Relaxed point defects in TaNBrCl (C2/m)

Each is one defect in a periodic cell, named by the atoms that it adds and removes. Nearby atoms may have rearranged, and its site needn't be the most stable one. Unless it was free, the lattice is the bulk crystal's, which may come from another functional.

One Cl vacancy (Br12Cl11N12Ta12, charge +1), loosely relaxed in r2SCAN+rVV10:
47
Lattice="2.6197 5.98 7.512 -2.6197 5.98 -7.512 -11.8719 0 -0.0734" pbc="T T T"
N -6.426 5.981 -7.318
Ta -12.485 5.982 -7.024
Br -3.138 5.981 -5.931
Cl -5.947 3.978 -4.756
Cl -11.919 5.983 -4.813
Cl -5.948 7.986 -4.757
Cl -2.596 4.005 -2.857
Cl -2.595 7.957 -2.855
Br -5.422 1.99 -1.698
Br -11.329 4.083 -1.715
Br -5.649 5.981 -1.668
Br -11.329 7.881 -1.714
Br -5.423 9.972 -1.696
Ta -7.931 1.986 -0.687
Ta -2.018 3.966 -0.651
Ta -7.932 9.977 -0.687
Ta -2.017 7.997 -0.649
N -2.143 1.998 -0.299
N -2.13 5.981 -0.273
N -2.142 9.965 -0.297
N -8.025 3.982 -0.244
N -8.026 7.98 -0.246
Ta -7.774 5.981 -0.149
N -9.75 1.992 0.106
N -9.749 9.971 0.107
N -3.82 3.997 0.177
N -3.82 7.966 0.178
N -9.662 5.981 0.311
Ta -3.928 1.989 0.55
Ta -9.862 3.946 0.535
Ta -9.862 8.017 0.535
Ta -3.856 5.981 0.55
Ta -3.928 9.974 0.551
Br -6.439 1.963 1.578
Br -0.52 3.98 1.59
Br -0.52 7.983 1.592
Br -6.439 10 1.579
Br -6.513 5.981 1.94
Cl -9.33 3.846 2.757
Cl -3.293 5.981 2.756
Cl -9.329 8.118 2.757
Cl -5.896 3.915 4.622
Cl -5.895 8.048 4.622
Cl 0.016 5.98 4.655
Br -8.741 5.981 5.759
Ta 0.604 5.981 6.863
N -5.439 5.982 7.201

One Cl vacancy (Br12Cl11N12Ta12, charge -1), loosely relaxed in r2SCAN+rVV10:
47
Lattice="2.6197 5.98 7.512 -2.6197 5.98 -7.512 -11.8719 0 -0.0734" pbc="T T T"
N -6.434 5.982 -7.386
Ta -12.422 5.981 -7.125
Br -3.125 5.981 -5.992
Cl -11.858 5.982 -4.887
Cl -6.004 4.081 -4.78
Cl -6.003 7.882 -4.779
Cl -2.594 4.084 -2.796
Cl -2.594 7.878 -2.796
Br -5.395 2.053 -1.704
Br -11.359 4.122 -1.678
Br -11.36 7.839 -1.678
Br -5.395 9.909 -1.705
Br -5.574 5.981 -1.466
Ta -8.007 2.04 -0.656
Ta -8.007 9.922 -0.657
Ta -1.971 3.981 -0.588
Ta -1.971 7.982 -0.588
N -8.109 4.08 -0.507
N -8.109 7.882 -0.51
N -2.134 1.995 -0.322
N -2.134 9.968 -0.322
N -2.083 5.982 -0.178
Ta -7.848 5.981 0.042
N -9.805 1.994 0.1
N -9.805 9.969 0.099
N -3.782 3.999 0.245
N -3.782 7.964 0.244
Ta -3.927 1.984 0.496
N -9.796 5.981 0.486
Ta -3.928 9.979 0.496
Ta -9.795 3.976 0.575
Ta -3.828 5.982 0.623
Ta -9.795 7.986 0.574
Br -6.471 1.965 1.525
Br -6.472 9.998 1.524
Br -0.514 3.885 1.643
Br -0.514 8.078 1.643
Br -6.431 5.981 2.061
Cl -9.236 3.744 2.798
Cl -3.249 5.983 2.834
Cl -9.236 8.22 2.797
Cl -5.921 3.821 4.593
Cl 0.013 5.981 4.616
Cl -5.921 8.142 4.593
Br -8.773 5.983 5.686
Ta 0.619 5.982 6.83
N -5.479 5.981 6.864

One N vacancy (Br12Cl12N11Ta12, charge +3), loosely relaxed in r2SCAN+rVV10:
47
Lattice="2.6197 5.98 7.512 -2.6197 5.98 -7.512 -11.8719 0 -0.0734" pbc="T T T"
Ta -12.421 5.981 -6.917
Br -3.093 5.977 -6.005
Cl -5.975 4.258 -4.78
Cl -5.975 7.71 -4.781
Cl -11.842 5.982 -4.728
Cl -8.556 5.981 -2.855
Cl -2.632 3.867 -2.774
Cl -2.631 8.095 -2.776
Br -11.4 3.928 -1.704
Br -11.403 8.035 -1.704
Br -5.371 1.861 -1.596
Br -5.388 5.982 -1.593
Br -5.37 10.114 -1.585
Ta -7.966 1.995 -0.657
Ta -7.985 5.981 -0.663
Ta -7.968 9.965 -0.656
Ta -1.941 4.059 -0.627
Ta -1.944 7.931 -0.626
N -2.209 5.988 -0.421
N -2.463 1.673 -0.334
N -8.064 3.992 -0.271
N -8.065 7.969 -0.269
N -2.454 10.261 -0.333
N -9.738 1.988 0.188
N -9.766 5.981 0.187
N -9.74 9.973 0.188
N -3.667 4.005 0.407
N -3.675 7.957 0.411
Ta -4.049 2.182 0.611
Ta -9.838 3.984 0.566
Ta -9.839 7.977 0.568
Ta -4.051 9.778 0.616
Ta -4.009 5.981 0.666
Br -6.468 1.942 1.622
Br -0.574 3.867 1.589
Br -6.423 5.979 1.635
Br -0.573 8.091 1.593
Br -6.471 10.01 1.625
Cl -9.284 3.973 2.768
Cl -3.304 5.979 2.815
Cl -9.286 7.988 2.769
Cl 0.138 5.969 4.528
Cl -5.858 3.929 4.637
Cl -5.858 8.028 4.636
Br -8.583 5.984 5.643
Ta 0.964 5.973 6.64
N -5.437 5.981 7.201

One N vacancy (Br12Cl12N11Ta12, charge -3), relaxed in r2SCAN+rVV10:
47
Lattice="2.6197 5.98 7.512 -2.6197 5.98 -7.512 -11.8719 0 -0.0734" pbc="T T T"
Ta -12.447 5.98 -7.022
Br -3.107 5.982 -5.917
Cl -5.976 4.235 -4.758
Cl -11.883 5.98 -4.778
Cl -5.976 7.729 -4.755
Cl -2.653 3.929 -2.796
Cl -8.536 5.979 -2.822
Cl -2.654 8.032 -2.796
Br -11.395 3.994 -1.722
Br -5.385 5.98 -1.67
Br -11.395 7.966 -1.722
Br -5.381 1.881 -1.639
Br -5.38 10.08 -1.64
Ta -8.047 1.993 -0.65
Ta -8.046 9.966 -0.65
Ta -2.054 3.952 -0.562
Ta -8.023 5.98 -0.561
Ta -2.055 8.01 -0.563
N -7.946 3.969 -0.294
N -2.018 5.981 -0.266
N -7.944 7.991 -0.298
N -2.118 1.938 -0.237
N -2.117 10.024 -0.239
N -9.871 1.989 0.139
N -9.872 9.971 0.14
N -9.873 5.979 0.207
N -3.813 3.943 0.428
Ta -3.837 5.982 0.433
N -3.814 8.019 0.43
Ta -3.947 2.037 0.541
Ta -9.798 3.986 0.508
Ta -9.797 7.974 0.506
Ta -3.948 9.926 0.539
Br -6.435 1.912 1.592
Br -6.438 5.98 1.601
Br -0.495 8.034 1.648
Br -6.435 10.046 1.592
Br -0.496 3.928 1.651
Cl -9.241 3.943 2.749
Cl -3.29 5.981 2.728
Cl -9.24 8.018 2.747
Cl -5.892 3.95 4.607
Cl -0.011 5.982 4.637
Cl -5.891 8.01 4.607
Br -8.743 5.981 5.739
Ta 0.57 5.981 6.85
N -5.368 5.98 7.192

One N vacancy (Br12Cl12N11Ta12, charge +1), relaxed in r2SCAN+rVV10:
47
Lattice="2.6197 5.98 7.512 -2.6197 5.98 -7.512 -11.8719 0 -0.0734" pbc="T T T"
Ta -12.471 5.976 -6.989
Br -3.144 5.987 -5.958
Cl -5.961 4.246 -4.792
Cl -11.91 5.977 -4.775
Cl -5.965 7.732 -4.784
Cl -2.618 3.962 -2.786
Cl -8.489 5.976 -2.807
Cl -2.618 7.998 -2.79
Br -11.372 4.031 -1.682
Br -11.371 7.916 -1.683
Br -5.387 1.869 -1.635
Br -5.378 5.982 -1.605
Br -5.384 10.106 -1.639
Ta -7.974 1.993 -0.662
Ta -7.972 9.959 -0.661
Ta -1.999 3.922 -0.585
Ta -7.921 5.976 -0.588
Ta -1.997 8.049 -0.59
N -2.269 1.929 -0.396
N -2.219 5.979 -0.351
N -2.251 10.035 -0.407
N -8.052 3.974 -0.259
N -8.051 7.979 -0.258
N -9.754 1.989 0.157
N -9.721 5.976 0.224
N -9.753 9.963 0.157
N -3.766 3.951 0.388
N -3.763 8.022 0.382
Ta -9.846 3.984 0.55
Ta -9.846 7.969 0.55
Ta -3.994 2.052 0.562
Ta -3.875 5.991 0.593
Ta -3.985 9.929 0.553
Br -6.453 1.916 1.591
Br -0.546 3.905 1.62
Br -6.448 5.977 1.637
Br -0.545 8.06 1.618
Br -6.444 10.034 1.586
Cl -9.3 3.94 2.767
Cl -3.257 5.989 2.799
Cl -9.299 8.013 2.767
Cl -5.87 3.918 4.63
Cl 0.039 5.99 4.632
Cl -5.873 8.031 4.629
Br -8.689 5.973 5.747
Ta 0.711 5.984 6.801
N -5.456 5.976 7.194

One N vacancy (Br12Cl12N11Ta12, charge -1), loosely relaxed in r2SCAN+rVV10:
47
Lattice="2.6197 5.98 7.512 -2.6197 5.98 -7.512 -11.8719 0 -0.0734" pbc="T T T"
Ta -12.515 5.979 -7.016
Br -3.109 5.981 -5.926
Cl -5.981 4.234 -4.759
Cl -11.916 5.979 -4.793
Cl -5.98 7.728 -4.758
Cl -2.641 3.935 -2.812
Cl -8.515 5.979 -2.819
Cl -2.641 8.027 -2.813
Br -11.366 4.005 -1.692
Br -5.387 5.982 -1.676
Br -11.367 7.954 -1.692
Br -5.388 1.882 -1.645
Br -5.388 10.086 -1.645
Ta -7.979 1.993 -0.654
Ta -7.979 9.966 -0.655
Ta -2.065 3.95 -0.586
Ta -7.94 5.979 -0.589
Ta -2.065 8.013 -0.587
N -8.051 3.976 -0.27
N -2.027 5.982 -0.273
N -8.051 7.983 -0.271
N -2.121 10.02 -0.251
N -2.12 1.943 -0.25
N -9.762 1.994 0.151
N -9.737 5.98 0.2
N -9.762 9.965 0.151
N -3.816 3.945 0.416
N -3.817 8.018 0.414
Ta -3.939 2.037 0.547
Ta -9.874 3.984 0.531
Ta -3.824 5.982 0.459
Ta -9.874 7.975 0.531
Ta -3.94 9.927 0.546
Br -6.455 1.917 1.58
Br -0.491 3.936 1.639
Br -6.448 5.98 1.589
Br -0.491 8.028 1.638
Br -6.456 10.04 1.581
Cl -9.274 3.952 2.747
Cl -3.282 5.983 2.736
Cl -9.274 8.008 2.747
Cl -5.873 3.938 4.626
Cl -0.008 5.983 4.629
Cl -5.874 8.02 4.627
Br -8.726 5.979 5.77
Ta 0.543 5.982 6.84
N -5.46 5.979 7.194

One N vacancy (Br12Cl12N11Ta12, charge +2, atomic moments summing to 0.5 μB), loosely relaxed in r2SCAN+rVV10:
47
Lattice="2.6197 5.98 7.512 -2.6197 5.98 -7.512 -11.8719 0 -0.0734" pbc="T T T"
Ta -12.444 5.977 -6.945
Br -3.143 5.983 -5.973
Cl -5.958 4.261 -4.81
Cl -5.958 7.714 -4.802
Cl -11.881 5.976 -4.747
Cl -2.613 3.966 -2.789
Cl -8.502 5.976 -2.815
Cl -2.613 7.996 -2.792
Br -11.386 3.997 -1.685
Br -11.385 7.951 -1.688
Br -5.375 1.854 -1.629
Br -5.378 5.983 -1.597
Br -5.375 10.122 -1.633
Ta -7.978 1.997 -0.657
Ta -7.979 9.958 -0.658
Ta -1.975 3.95 -0.604
Ta -7.936 5.977 -0.605
Ta -1.975 8.02 -0.607
N -2.312 1.893 -0.401
N -2.218 5.981 -0.356
N -2.307 10.07 -0.408
N -8.062 3.977 -0.259
N -8.062 7.978 -0.26
N -9.755 1.985 0.171
N -9.736 5.977 0.221
N -9.756 9.97 0.168
N -3.751 3.963 0.397
N -3.75 8.005 0.393
Ta -4.014 2.112 0.566
Ta -9.846 3.986 0.565
Ta -3.905 5.985 0.619
Ta -9.847 7.968 0.563
Ta -4.014 9.858 0.56
Br -6.455 1.926 1.599
Br -0.554 3.89 1.614
Br -6.436 5.977 1.636
Br -0.555 8.074 1.612
Br -6.454 10.028 1.597
Cl -9.296 3.949 2.776
Cl -3.267 5.984 2.807
Cl -9.297 8.008 2.774
Cl -5.87 3.926 4.634
Cl 0.047 5.986 4.615
Cl -5.871 8.027 4.635
Br -8.683 5.98 5.709
Ta 0.826 5.983 6.741
N -5.454 5.978 7.206

One Br vacancy (Br11Cl12N12Ta12, charge +1), loosely relaxed in r2SCAN+rVV10:
47
Lattice="2.6197 5.98 7.512 -2.6197 5.98 -7.512 -11.8719 0 -0.0734" pbc="T T T"
N -6.534 5.981 -7.373
Ta -12.327 5.979 -6.989
Cl -5.888 4.083 -4.733
Cl -12.147 5.981 -4.72
Cl -5.888 7.883 -4.736
Cl -8.509 5.981 -2.87
Cl -2.6 3.97 -2.829
Cl -2.598 7.994 -2.823
Br -5.424 2.095 -1.686
Br -11.335 3.957 -1.715
Br -5.393 5.982 -1.656
Br -11.335 8 -1.715
Br -5.425 9.868 -1.685
Ta -7.907 2.034 -0.656
Ta -7.938 5.979 -0.658
Ta -7.907 9.924 -0.653
Ta -1.995 3.975 -0.618
Ta -1.994 7.989 -0.617
N -2.142 1.924 -0.312
N -8.052 3.992 -0.3
N -2.105 5.982 -0.301
N -8.052 7.966 -0.297
N -2.141 10.038 -0.308
N -9.696 1.987 0.194
N -9.734 5.979 0.169
N -9.697 9.971 0.197
N -3.749 3.974 0.259
N -3.748 7.99 0.262
Ta -9.845 3.99 0.537
Ta -9.845 7.968 0.54
Ta -3.916 1.986 0.589
Ta -3.892 5.983 0.568
Ta -3.916 9.98 0.591
Br -6.421 2.029 1.621
Br -0.502 3.915 1.611
Br -6.428 5.978 1.583
Br -0.506 8.046 1.612
Br -6.422 9.929 1.626
Cl -9.274 4.019 2.756
Cl -3.322 5.98 2.782
Cl -9.273 7.937 2.759
Cl -0.209 5.979 4.471
Cl -5.915 4.017 4.661
Cl -5.915 7.937 4.659
Br -8.879 5.979 6.081
Ta 0.366 5.98 6.634
N -5.359 5.979 7.256

One Br vacancy (Br11Cl12N12Ta12, charge -1), loosely relaxed in r2SCAN+rVV10:
47
Lattice="2.6197 5.98 7.512 -2.6197 5.98 -7.512 -11.8719 0 -0.0734" pbc="T T T"
N -6.61 5.981 -7.391
Ta -12.348 5.98 -7.041
Cl -12.254 5.98 -4.756
Cl -5.868 4.095 -4.727
Cl -5.867 7.866 -4.727
Cl -8.506 5.98 -2.853
Cl -2.614 3.961 -2.808
Cl -2.614 8 -2.805
Br -5.449 2.068 -1.706
Br -11.331 3.972 -1.701
Br -5.413 5.98 -1.666
Br -11.331 7.988 -1.699
Br -5.45 9.892 -1.705
Ta -7.893 2.036 -0.641
Ta -2.057 3.97 -0.564
Ta -7.914 5.98 -0.633
Ta -2.056 7.992 -0.563
Ta -7.893 9.924 -0.641
N -2.051 1.906 -0.304
N -8.033 3.992 -0.28
N -1.993 5.981 -0.305
N -8.033 7.968 -0.279
N -2.05 10.056 -0.301
N -9.709 1.99 0.171
N -9.738 5.98 0.165
N -9.708 9.969 0.172
N -3.875 3.968 0.254
N -3.875 7.992 0.255
Ta -9.849 3.993 0.518
Ta -9.849 7.967 0.519
Ta -3.856 1.979 0.571
Ta -3.812 5.98 0.555
Ta -3.856 9.981 0.571
Br -6.432 2.011 1.618
Br -0.491 3.904 1.642
Br -6.424 5.98 1.583
Br -0.49 8.055 1.642
Br -6.431 9.95 1.617
Cl -9.274 4.007 2.75
Cl -3.289 5.98 2.797
Cl -9.274 7.953 2.751
Cl -0.182 5.979 4.456
Cl -5.914 4.002 4.663
Cl -5.914 7.956 4.663
Br -8.846 5.98 6.031
Ta 0.338 5.98 6.648
N -5.355 5.98 7.247

One Ta vacancy (Br12Cl12N12Ta11, charge -5), loosely relaxed in r2SCAN+rVV10:
47
Lattice="2.6197 5.98 7.512 -2.6197 5.98 -7.512 -11.8719 0 -0.0734" pbc="T T T"
N -6.428 5.979 -7.322
Ta -12.373 5.979 -7.008
Br -3.181 5.98 -5.876
Cl -5.973 4.014 -4.753
Cl -11.86 5.98 -4.753
Cl -5.974 7.947 -4.754
Cl -8.693 5.979 -3.122
Cl -2.593 4 -2.793
Cl -2.592 7.959 -2.792
Br -5.376 1.988 -1.712
Br -11.391 4.009 -1.698
Br -11.391 7.95 -1.698
Br -5.375 9.969 -1.712
Br -5.376 5.981 -1.629
Ta -8.012 2.102 -0.635
Ta -1.976 4.027 -0.555
Ta -1.974 7.932 -0.554
Ta -8.011 9.859 -0.635
N -2.121 1.989 -0.262
N -2.121 9.97 -0.261
N -8.054 3.954 -0.241
N -2.107 5.98 -0.219
N -8.05 8.006 -0.239
N -9.791 1.989 0.169
N -3.799 3.983 0.22
N -3.798 7.977 0.222
N -9.791 9.968 0.17
N -10.072 5.981 0.359
Ta -3.931 2.007 0.53
Ta -9.756 4.134 0.523
Ta -4.074 5.98 0.522
Ta -9.752 7.83 0.525
Ta -3.93 9.952 0.532
Br -6.409 1.95 1.56
Br -6.407 10.01 1.561
Br -0.569 3.889 1.673
Br -6.274 5.977 1.718
Br -0.569 8.071 1.674
Cl -3.175 5.98 2.729
Cl -9.23 3.945 2.802
Cl -9.227 8.016 2.804
Cl -5.917 3.944 4.619
Cl -5.917 8.013 4.619
Cl 0.026 5.978 4.678
Br -8.762 5.98 5.785
Ta 0.609 5.979 6.92
N -5.439 5.978 7.198

One Ta vacancy (Br12Cl12N12Ta11, charge -4, atomic moments summing to 0.7 μB), loosely relaxed in r2SCAN+rVV10:
47
Lattice="2.6197 5.98 7.512 -2.6197 5.98 -7.512 -11.8719 0 -0.0734" pbc="T T T"
N -6.424 5.98 -7.309
Ta -12.386 5.98 -6.988
Br -3.158 5.979 -5.869
Cl -5.973 4.001 -4.746
Cl -11.842 5.98 -4.739
Cl -5.973 7.959 -4.746
Cl -8.517 5.978 -2.925
Cl -2.591 3.988 -2.798
Cl -2.591 7.97 -2.797
Br -5.393 1.986 -1.691
Br -11.387 3.978 -1.706
Br -5.333 5.98 -1.659
Br -11.387 7.982 -1.706
Br -5.392 9.973 -1.691
Ta -8.017 2.082 -0.651
Ta -8.017 9.878 -0.651
Ta -1.987 4.03 -0.563
Ta -1.986 7.929 -0.563
N -2.119 1.988 -0.255
N -8.094 3.967 -0.289
N -8.093 7.994 -0.287
N -2.118 9.971 -0.255
N -2.112 5.98 -0.233
N -9.789 1.984 0.166
N -3.8 3.981 0.22
N -3.8 7.978 0.221
N -9.79 9.975 0.166
N -10.072 5.98 0.344
Ta -3.917 2.005 0.536
Ta -9.777 4.111 0.519
Ta -4.078 5.98 0.523
Ta -9.776 7.85 0.52
Ta -3.917 9.954 0.537
Br -6.432 1.981 1.568
Br -6.432 9.978 1.569
Br -0.566 3.914 1.666
Br -6.301 5.978 1.673
Br -0.566 8.044 1.666
Cl -3.198 5.98 2.726
Cl -9.224 3.942 2.784
Cl -9.224 8.019 2.784
Cl -5.925 3.971 4.613
Cl -5.926 7.986 4.613
Cl 0.031 5.979 4.683
Br -8.756 5.98 5.796
Ta 0.613 5.979 6.917
N -5.445 5.979 7.196

One interstitial Cl atom (Br12Cl13N12Ta12, charge +1), relaxed in r2SCAN+rVV10:
49
Lattice="2.6197 5.98 7.512 -2.6197 5.98 -7.512 -11.8719 0 -0.0734" pbc="T T T"
N -6.449 5.956 -7.31
Ta -12.514 5.958 -6.959
Br -3.175 6.01 -5.898
Cl -5.946 3.934 -4.711
Cl -11.931 5.981 -4.749
Cl -7.284 6.941 -3.761
Cl -2.6 4.082 -2.842
Cl -2.6 7.927 -2.791
Cl -8.776 5.708 -2.671
Br -5.439 1.976 -1.777
Br -11.363 4 -1.666
Br -5.455 9.909 -1.652
Br -11.353 7.905 -1.646
Br -5.462 5.913 -1.516
Ta -8.008 1.969 -0.655
Ta -2.022 4.006 -0.638
Ta -2.015 7.956 -0.582
Ta -7.974 9.957 -0.631
N -2.176 1.98 -0.37
Ta -7.936 5.951 -0.368
N -8.089 3.941 -0.193
N -2.116 5.969 -0.188
N -8.082 7.959 -0.229
N -2.14 9.942 -0.232
N -9.794 1.965 0.165
N -3.822 3.992 0.174
N -3.814 7.949 0.241
N -9.772 9.951 0.199
Ta -3.975 1.983 0.358
N -9.736 5.953 0.351
Ta -9.89 3.925 0.619
Ta -3.899 5.965 0.632
Ta -9.881 7.991 0.616
Ta -3.938 9.937 0.601
Br -6.453 2.021 1.494
Br -0.547 3.934 1.645
Br -6.456 9.99 1.619
Br -0.531 7.978 1.683
Br -6.476 5.967 1.762
Cl -3.15 2.212 2.651
Cl -9.315 3.845 2.824
Cl -3.334 5.915 2.845
Cl -9.298 8.044 2.822
Cl -5.954 8.004 4.646
Cl -5.965 3.996 4.681
Cl 0.002 5.878 4.663
Br -8.761 5.943 5.802
Ta 0.588 5.926 6.868
N -5.476 5.965 7.243

One interstitial Cl atom (Br12Cl13N12Ta12, charge -1), relaxed in r2SCAN+rVV10:
49
Lattice="2.6197 5.98 7.512 -2.6197 5.98 -7.512 -11.8719 0 -0.0734" pbc="T T T"
N -6.404 5.975 -7.307
Ta -12.422 6.009 -7
Br -3.135 6.034 -5.9
Cl -5.759 3.983 -4.798
Cl -11.867 6.086 -4.769
Cl -5.978 8.041 -4.801
Cl -2.6 3.984 -2.91
Cl -8.644 6.73 -2.917
Cl -2.585 7.982 -2.847
Cl -7.881 3.988 -2.537
Br -5.404 1.87 -1.748
Br -11.38 3.989 -1.744
Br -5.401 6.101 -1.748
Br -11.37 8.082 -1.692
Br -5.396 9.965 -1.662
Ta -8.014 2.088 -0.816
Ta -8.013 5.886 -0.817
Ta -2.03 3.986 -0.689
Ta -1.992 7.964 -0.629
Ta -7.909 9.969 -0.582
N -2.136 2 -0.316
N -2.135 5.972 -0.319
N -8.057 7.942 -0.305
N -2.097 9.966 -0.291
N -8.075 3.987 0.017
N -9.764 2.019 0.087
N -3.84 3.987 0.103
N -9.763 5.957 0.085
N -3.784 7.976 0.202
N -9.679 9.968 0.283
Ta -3.943 1.996 0.496
Ta -3.943 5.977 0.495
Ta -9.8 7.947 0.51
Ta -9.879 3.988 0.604
Ta -3.867 9.965 0.555
Br -6.448 1.98 1.471
Br -6.446 5.994 1.47
Br -0.592 3.987 1.6
Br -0.515 7.917 1.611
Br -6.387 9.961 1.634
Cl -3.358 5.919 2.71
Cl -9.246 7.873 2.743
Cl -9.397 3.99 2.85
Cl -6.029 7.231 4.594
Cl -5.858 3.99 4.718
Cl 0.032 5.972 4.667
Br -8.751 5.879 5.821
Ta 0.626 5.988 6.885
N -5.437 6.013 7.207

One interstitial Cl atom (Br12Cl13N12Ta12, charge +2, atomic moments summing to 0.8 μB), relaxed in r2SCAN+rVV10:
49
Lattice="2.6197 5.98 7.512 -2.6197 5.98 -7.512 -11.8719 0 -0.0734" pbc="T T T"
N -6.442 5.97 -7.29
Ta -12.52 5.942 -6.94
Br -3.178 5.981 -5.887
Cl -5.951 3.913 -4.713
Cl -11.935 5.985 -4.737
Cl -7.278 6.948 -3.764
Cl -2.577 4.069 -2.855
Cl -2.598 7.925 -2.803
Cl -8.779 5.694 -2.686
Br -5.441 1.95 -1.754
Br -11.354 3.987 -1.662
Br -11.35 7.931 -1.651
Br -5.46 5.827 -1.569
Br -5.443 9.889 -1.647
Ta -2.014 4.022 -0.652
Ta -8.006 1.944 -0.648
Ta -2.012 7.972 -0.6
Ta -7.968 9.943 -0.631
N -2.173 1.993 -0.366
Ta -7.948 5.937 -0.38
N -8.086 3.93 -0.174
N -2.127 5.981 -0.213
N -8.088 7.944 -0.247
N -2.15 9.952 -0.242
N -9.786 1.952 0.187
N -3.827 4.003 0.153
N -3.818 7.957 0.231
N -9.76 9.941 0.213
N -9.738 5.94 0.347
Ta -3.962 1.997 0.367
Ta -9.9 3.91 0.631
Ta -3.904 5.99 0.623
Ta -9.888 7.976 0.616
Ta -3.941 9.951 0.603
Br -6.458 2.106 1.549
Br -0.559 3.952 1.639
Br -6.465 10.011 1.621
Br -6.473 5.985 1.737
Br -0.538 7.946 1.668
Cl -3.142 2.233 2.667
Cl -9.337 3.859 2.833
Cl -3.331 5.919 2.823
Cl -9.304 8.036 2.815
Cl -5.957 4.019 4.685
Cl 0.008 5.885 4.672
Cl -5.958 8 4.664
Br -8.755 5.965 5.816
Ta 0.596 5.939 6.871
N -5.474 5.957 7.254

One interstitial N atom (Br12Cl12N13Ta12, charge +1), loosely relaxed in r2SCAN+rVV10:
49
Lattice="2.6197 5.98 7.512 -2.6197 5.98 -7.512 -11.8719 0 -0.0734" pbc="T T T"
N -6.292 6.004 -7.22
Ta -12.446 5.992 -7.039
Br -3.136 5.981 -5.97
Cl -11.906 6.093 -4.819
Cl -5.927 7.994 -4.792
Cl -5.938 4.417 -4.59
Cl -2.469 7.981 -2.891
Cl -2.591 4.153 -2.835
Cl -8.459 6.114 -2.819
Br -11.169 7.997 -1.804
Br -5.381 2.016 -1.707
Br -11.344 4.142 -1.741
Br -5.364 5.978 -1.581
Br -5.355 10.007 -1.581
Ta -1.592 7.99 -0.786
Ta -7.956 2.009 -0.749
Ta -1.989 4.029 -0.633
Ta -7.867 6.001 -0.616
Ta -7.858 9.976 -0.609
N -2.135 2.021 -0.504
N -8.06 3.995 -0.369
N -2.294 6.215 -0.32
N -2.284 9.755 -0.324
N -7.913 7.988 -0.168
N -9.752 2.009 0.074
N -9.662 6.023 0.23
N -9.656 9.955 0.233
N -3.685 4.008 0.297
Ta -3.927 2.015 0.527
Ta -9.831 4.004 0.47
N -4.639 7.999 0.612
Ta -3.957 5.945 0.741
Ta -9.674 7.99 0.696
Ta -3.932 10.045 0.733
N -3.56 7.988 1.257
Br -6.402 2.01 1.498
Br -0.521 4.025 1.546
Br -0.359 7.97 1.598
Br -6.481 5.747 1.691
Br -6.47 10.23 1.689
Cl -9.293 3.905 2.69
Cl -3.345 5.59 2.93
Cl -9.106 7.994 2.881
Cl -5.877 7.991 4.551
Cl -5.832 3.877 4.7
Cl 0.033 5.864 4.673
Br -8.719 5.857 5.774
Ta 0.642 6.026 6.871
N -5.437 6.004 7.143

One interstitial N atom (Br12Cl12N13Ta12, charge +3), loosely relaxed in r2SCAN+rVV10:
49
Lattice="2.6197 5.98 7.512 -2.6197 5.98 -7.512 -11.8719 0 -0.0734" pbc="T T T"
N -6.306 6.047 -7.422
Ta -12.442 5.986 -7.002
Br -3.151 5.986 -6.019
Cl -5.904 7.971 -4.925
Cl -11.888 6.088 -4.803
Cl -5.951 4.662 -4.685
Cl -2.553 4.225 -2.91
Cl -2.51 7.974 -2.867
Cl -8.457 6.107 -2.828
Br -5.416 1.995 -1.793
Br -11.323 4.144 -1.803
Br -11.184 7.969 -1.792
Br -5.341 6.179 -1.531
Br -5.341 9.76 -1.536
Ta -7.989 1.995 -0.765
Ta -1.871 3.909 -0.778
Ta -1.615 7.978 -0.778
N -2.11 1.989 -0.611
Ta -7.92 5.996 -0.618
Ta -7.922 9.954 -0.621
N -8.059 3.983 -0.361
N -2.396 6.285 -0.21
N -7.984 7.975 -0.176
N -2.401 9.675 -0.218
N -9.757 1.994 0.081
N -3.679 3.921 0.096
N -9.696 5.994 0.235
N -9.695 9.956 0.234
Ta -4.016 1.994 0.443
Ta -9.821 3.983 0.511
Ta -3.998 5.677 0.647
Ta -4.004 10.274 0.644
Ta -9.747 7.975 0.68
Br -6.382 2 1.505
Br -0.533 3.981 1.484
N -4.164 7.971 1.54
Br -0.42 7.997 1.618
Br -6.448 5.833 1.664
Br -6.452 10.113 1.663
N -3.725 7.987 2.574
Cl -9.266 3.884 2.711
Cl -3.33 5.316 2.831
Cl -9.147 7.971 2.861
Cl 0.067 5.745 4.596
Cl -5.999 7.973 4.559
Cl -5.843 3.865 4.682
Br -8.701 5.816 5.699
Ta 0.747 6.043 6.733
N -5.437 5.987 7.152

One interstitial N atom (Br12Cl12N13Ta12, charge -1), loosely relaxed in r2SCAN+rVV10:
49
Lattice="2.6197 5.98 7.512 -2.6197 5.98 -7.512 -11.8719 0 -0.0734" pbc="T T T"
N -6.379 5.979 -7.206
Ta -12.451 5.98 -6.957
Br -3.098 5.981 -5.851
Cl -6.02 4.347 -4.659
Cl -11.858 5.964 -4.74
Cl -5.934 7.97 -4.665
Cl -2.584 3.956 -2.789
Cl -8.567 5.999 -2.848
Cl -2.545 7.976 -2.81
Br -11.322 3.991 -1.68
Br -5.444 5.791 -1.659
Br -11.353 7.975 -1.675
Br -5.446 10.153 -1.663
Br -5.396 1.989 -1.629
Ta -7.933 5.99 -0.65
Ta -7.926 1.999 -0.612
Ta -2.018 3.997 -0.557
Ta -7.932 9.967 -0.65
Ta -1.956 7.972 -0.527
N -8.044 3.992 -0.269
N -8.034 7.979 -0.313
N -2.097 1.993 -0.231
N -2.116 5.976 -0.248
N -4.024 7.972 -0.194
N -2.117 9.969 -0.245
N -9.717 1.999 0.217
N -9.714 5.991 0.209
N -9.715 9.965 0.207
N -3.758 3.984 0.303
Ta -3.872 1.992 0.625
Ta -9.832 3.998 0.558
Ta -3.919 6.026 0.608
Ta -9.819 7.979 0.572
Ta -3.923 9.919 0.611
N -3.303 7.972 1.11
Br -6.439 1.997 1.633
Br -6.441 6.027 1.601
Br -6.445 9.925 1.611
Br -0.476 3.985 1.666
Br -0.387 7.97 1.699
Cl -9.241 4.012 2.776
Cl -9.173 7.983 2.773
Cl -3.398 5.612 2.851
Cl -5.947 3.972 4.664
Cl 0.034 6.001 4.724
Cl -5.868 7.982 4.674
Br -8.709 5.986 5.833
Ta 0.6 5.966 6.955
N -5.425 5.984 7.24
